Relaxed crystal structures

CrHf3N5 (P-6m2), relaxed in r2SCAN:
{"group": "P-6m2", "cell": {"a": 3.438, "c": 11.449}, "sites": [["Cr", "1a", 0, 0, 0], ["Hf", "1b", 0, 0, 0.5], ["Hf", "2h", "1/3", "2/3", 0.2143], ["N", "1c", "1/3", "2/3", 0], ["N", "2g", 0, 0, 0.1808], ["N", "2h", "1/3", "2/3", 0.394]]}

CrHf3N5 (Cmcm), relaxed in r2SCAN:
{"group": "Cmcm", "cell": {"a": 3.06, "b": 10.031, "c": 13.104}, "sites": [["Cr", "4a", 0, 0, 0], ["Hf", "8f", 0, 0.2641, 0.109], ["Hf", "4c", 0, 0.5172, 0.25], ["N", "4c", 0, 0.1655, 0.25], ["N", "8f", 0, 0.3672, 0.5476], ["N", "8f", 0, 0.0896, 0.6466]]}

CrHf3N5 (P21/m), relaxed in r2SCAN:
{"group": "P2_1/m", "cell": {"a": 7.122, "b": 4.295, "c": 7.128, "beta": 88.91}, "sites": [["Cr", "2e", 0.1465, 0.25, 0.9725], ["Hf", "2e", 0.5581, 0.25, 0.1387], ["Hf", "2e", 0.9721, 0.25, 0.3351], ["Hf", "2e", 0.3448, 0.25, 0.5288], ["N", "2e", 0.255, 0.25, 0.248], ["N", "2e", 0.6354, 0.25, 0.4268], ["N", "2e", 0.0672, 0.25, 0.6337], ["N", "2e", 0.4177, 0.25, 0.8703], ["N", "2e", 0.8645, 0.25, 0.0638]]}

CrHf3N5 (C2/m), relaxed in r2SCAN:
{"group": "C2/m", "cell": {"a": 10.15, "b": 3.06, "c": 13.8, "beta": 109.77}, "sites": [["Cr", "4i", 0.1605, 0, 0.0526], ["Hf", "4i", 0.4702, 0, 0.1533], ["Hf", "4i", 0.7899, 0, 0.2982], ["Hf", "4i", 0.6031, 0, 0.4394], ["N", "2b", 0, 0.5, 0], ["N", "4i", 0.8101, 0, 0.0945], ["N", "4i", 0.1345, 0, 0.194], ["N", "4i", 0.4356, 0, 0.297], ["N", "4i", 0.2267, 0, 0.4011], ["N", "2c", 0, 0, 0.5]]}

CrHf3N5 (C2/m), relaxed in r2SCAN:
{"group": "C2/m", "cell": {"a": 10.085, "b": 3.078, "c": 13.021, "beta": 87.85}, "sites": [["Hf", "2a", 0, 0, 0], ["Cr", "4i", 0.2622, 0, 0.1077], ["Hf", "4i", 0.5203, 0, 0.2204], ["Hf", "4i", 0.7655, 0, 0.3694], ["Hf", "2d", 0, 0.5, 0.5], ["N", "4i", 0.6361, 0, 0.0515], ["N", "4i", 0.8944, 0, 0.1483], ["N", "4i", 0.1639, 0, 0.25], ["N", "4i", 0.411, 0, 0.3525], ["N", "4i", 0.1448, 0, 0.4613]]}

Hf3N4 (C2/m), relaxed in r2SCAN:
{"group": "C2/m", "cell": {"a": 10.359, "b": 3.113, "c": 11.584, "beta": 116.7}, "sites": [["Hf", "2a", 0, 0, 0], ["Hf", "4i", 0.3398, 0, 0.1503], ["Hf", "4i", 0.6849, 0, 0.3425], ["Hf", "2d", 0, 0.5, 0.5], ["N", "4i", 0.6644, 0, 0.0549], ["N", "4i", -0.0038, 0, 0.1914], ["N", "4i", 0.3097, 0, 0.3148], ["N", "4i", 0.1208, 0, 0.4566]]}

CrHf3N5 (Cm), relaxed in r2SCAN:
{"group": "Cm", "cell": {"a": 10.213, "b": 3.154, "c": 7.983, "beta": 122.35}, "sites": [["Cr", "2a", 0.4, 0, 0.6], ["Hf", "2a", 0.2208, 0, 0.8036], ["Hf", "2a", 0.5795, 0, 0.3864], ["Hf", "2a", 0.75, 0, 0.1627], ["N", "2a", 0.7985, 0, 0.6811], ["N", "2a", 0.9891, 0, 0.4956], ["N", "2a", 0.1837, 0, 0.3069], ["N", "2a", 0.3646, 0, 0.1169], ["N", "2a", 0.6052, 0, 0.8596]]}

CrHf3N5 (Cmc21), relaxed in r2SCAN:
{"group": "Cmc2_1", "cell": {"a": 3.053, "b": 10.139, "c": 13.111}, "sites": [["Hf", "4a", 0, 0.0021, 0.003], ["Cr", "4a", 0, 0.2611, 0.1057], ["Hf", "4a", 0, 0.2596, 0.3767], ["Hf", "4a", 0, 0.5079, 0.2362], ["N", "4a", 0, 0.1595, 0.2406], ["N", "4a", 0, 0.3646, 0.5506], ["N", "4a", 0, 0.3604, 0.9509], ["N", "4a", 0, 0.1018, 0.6423], ["N", "4a", 0, 0.0947, 0.8462]]}

CrHf3N5 (P-1), relaxed in r2SCAN:
{"group": "P-1", "cell": {"a": 5.499, "b": 6.185, "c": 6.939, "alpha": 100.37, "beta": 81.08, "gamma": 73.61}, "sites": [["Hf", "1a", 0, 0, 0], ["Hf", "1c", 0, 0.5, 0], ["Hf", "2i", 0.7944, 0.3881, 0.4158], ["Hf", "2i", 0.5882, 0.7973, 0.8084], ["Cr", "2i", 0.2063, 0.0983, 0.5936], ["N", "2i", 0.7243, 0.333, 0.1178], ["N", "2i", 0.0834, 0.0622, 0.3179], ["N", "2i", 0.5109, 0.7635, 0.5175], ["N", "2i", 0.9188, 0.4576, 0.7004], ["N", "2i", 0.2913, 0.1461, 0.9029]]}

ScHf3N5 (P-1), relaxed in r2SCAN:
{"group": "P-1", "cell": {"a": 5.557, "b": 6.35, "c": 7.128, "alpha": 102.13, "beta": 81.42, "gamma": 73.67}, "sites": [["Hf", "1a", 0, 0, 0], ["Hf", "1c", 0, 0.5, 0], ["Hf", "2i", 0.7925, 0.3986, 0.4036], ["Hf", "2i", 0.59, 0.7866, 0.8134], ["Sc", "2i", 0.1991, 0.098, 0.5905], ["N", "2i", 0.7265, 0.3341, 0.1144], ["N", "2i", 0.0782, 0.0738, 0.312], ["N", "2i", 0.5132, 0.7501, 0.5285], ["N", "2i", 0.9182, 0.4594, 0.7041], ["N", "2i", 0.2865, 0.1445, 0.9099]]}

CrHf3N5 (Cm), relaxed in r2SCAN:
{"group": "Cm", "cell": {"a": 10.526, "b": 3.148, "c": 7.664, "beta": 120.73}, "sites": [["Hf", "2a", 0.4, 0, 0.595], ["Hf", "2a", 0.2101, 0, 0.8045], ["Hf", "2a", 0.576, 0, 0.34], ["Cr", "2a", 0.7714, 0, 0.172], ["N", "2a", 0.7866, 0, 0.662], ["N", "2a", 0.9841, 0, 0.472], ["N", "2a", 0.1859, 0, 0.282], ["N", "2a", 0.3622, 0, 0.1028], ["N", "2a", 0.6054, 0, 0.8635]]}

CrHf3N5 (P-1), relaxed in r2SCAN:
{"group": "P-1", "cell": {"a": 5.508, "b": 6.268, "c": 7.777, "alpha": 89.29, "beta": 119.84, "gamma": 73.5}, "sites": [["Cr", "2i", 0.4366, 0.8923, 0.8123], ["Hf", "2i", 0.4585, 0.3761, 0.8222], ["Hf", "2i", 0.82, 0.7921, 0.6325], ["Hf", "2i", 0.8384, 0.2847, 0.6235], ["N", "1b", 0, 0, 0.5], ["N", "1g", 0, 0.5, 0.5], ["N", "2i", 0.3979, 0.9024, 0.3127], ["N", "2i", 0.3911, 0.4073, 0.3095], ["N", "2i", 0.7503, 0.8238, 0.1135], ["N", "2i", 0.7515, 0.3089, 0.1251]]}

CrHf3N5 (Cm), relaxed in r2SCAN:
{"group": "Cm", "cell": {"a": 10.14, "b": 3.087, "c": 19.845, "beta": 86.37}, "sites": [["Cr", "2a", 0.132, 0, 0.0344], ["Cr", "2a", 0.8676, 0, 0.9655], ["Cr", "2a", 0.0895, 0, 0.3594], ["Hf", "2a", 0.9048, 0, 0.6321], ["Hf", "2a", 0.387, 0, 0.1007], ["Hf", "2a", 0.6118, 0, 0.9002], ["Hf", "2a", 0.6285, 0, 0.196], ["Hf", "2a", 0.3697, 0, 0.8059], ["Hf", "2a", 0.364, 0, 0.2872], ["Hf", "2a", 0.6322, 0, 0.713], ["Hf", "2a", 0.8178, 0, 0.4296], ["Hf", "2a", 0.1777, 0, 0.5515], ["N", "2a", 0.4996, 0, -0.0006], ["N", "2a", 0.759, 0, 0.0609], ["N", "2a", 0.2415, 0, 0.9365], ["N", "2a", 0.0288, 0, 0.1264], ["N", "2a", 0.9704, 0, 0.8726], ["N", "2a", 0.2744, 0, 0.1936], ["N", "2a", 0.7243, 0, 0.8047], ["N", "2a", 0.0119, 0, 0.2621], ["N", "2a", 0.9886, 0, 0.737], ["N", "2a", 0.727, 0, 0.327], ["N", "2a", 0.2666, 0, 0.6705], ["N", "2a", 0.4501, 0, 0.3885], ["N", "2a", 0.5466, 0, 0.6061], ["N", "2a", 0.1716, 0, 0.4507], ["N", "2a", 0.8173, 0, 0.5396]]}
